Relaxed structures: Pm-3m TmAu(110) on I4/mcm Hf2Si(211)

8 cells of TmAu(110) on 3 of Hf2Si(211), with [1-1-2] along [01-1]; the film is strained by −2.9% and −3.9% in the plane and +3.6% along its normal. The learned potential PET-MAD placed the film on the substrate, for up to three pairs of terminations. DFT then relaxed up to 6 Å on each side of the interface, with the rest of the substrate held and the rest of the film rigid, and the same atoms of each slab alone.

The strained slab of Pm-3m TmAu(110) alone (40 Au and 40 Tm atoms), relaxed in r2SCAN+rVV10:
80
Lattice="-1.5258 8.1858 0 -15.8801 0 0 0 0 24" pbc="T T F"
Tm -9.466 0.355 6.733
Tm -3.701 1.378 6.733
Tm -13.817 2.401 6.733
Tm -8.053 3.425 6.733
Tm -2.289 4.448 6.733
Tm -12.405 5.471 6.733
Tm -6.64 6.494 6.733
Tm -16.756 7.517 6.733
Au -6.584 0.866 7.101
Au -0.819 1.889 7.101
Au -10.935 2.913 7.101
Au -5.171 3.936 7.101
Au -15.287 4.959 7.101
Au -9.522 5.982 7.101
Au -3.758 7.006 7.101
Au -13.874 8.029 7.101
Au -14.523 0.866 9.238
Au -8.759 1.89 9.238
Au -2.994 2.913 9.238
Au -13.11 3.936 9.238
Au -7.346 4.959 9.238
Au -1.582 5.982 9.238
Au -11.697 7.006 9.238
Au -5.933 8.029 9.238
Tm -1.525 0.355 9.474
Tm -11.641 1.378 9.474
Tm -5.876 2.401 9.474
Tm -15.992 3.424 9.474
Tm -10.228 4.447 9.474
Tm -4.463 5.471 9.474
Tm -14.579 6.494 9.474
Tm -8.815 7.517 9.474
Tm -9.464 0.353 11.985
Au -6.582 0.865 11.985
Tm -3.7 1.377 11.985
Au -0.817 1.888 11.985
Tm -13.815 2.4 11.985
Au -10.933 2.912 11.985
Tm -8.051 3.423 11.985
Au -5.169 3.935 11.985
Tm -2.287 4.446 11.985
Au -15.285 4.958 11.985
Tm -12.403 5.47 11.985
Au -9.52 5.981 11.985
Tm -6.638 6.493 11.985
Au -3.756 7.004 11.985
Tm -16.754 7.516 11.985
Au -13.872 8.027 11.985
Tm -1.525 0.356 14.575
Tm -11.641 1.379 14.575
Tm -5.877 2.402 14.575
Tm -15.992 3.426 14.575
Tm -10.228 4.449 14.575
Tm -4.464 5.472 14.575
Tm -14.579 6.495 14.575
Tm -8.815 7.518 14.575
Au -14.522 0.869 14.92
Au -8.758 1.892 14.92
Au -2.994 2.915 14.92
Au -13.11 3.939 14.92
Au -7.345 4.962 14.92
Au -1.581 5.985 14.92
Au -11.697 7.008 14.92
Au -5.932 8.031 14.92
Au -6.588 0.871 17.033
Au -0.823 1.894 17.033
Au -10.939 2.917 17.033
Au -5.175 3.941 17.033
Au -15.291 4.964 17.033
Au -9.526 5.987 17.033
Au -3.762 7.01 17.033
Au -13.878 8.034 17.033
Tm -9.47 0.358 17.458
Tm -3.706 1.382 17.458
Tm -13.822 2.405 17.458
Tm -8.057 3.428 17.458
Tm -2.293 4.451 17.458
Tm -12.409 5.474 17.458
Tm -6.644 6.498 17.458
Tm -16.76 7.521 17.458
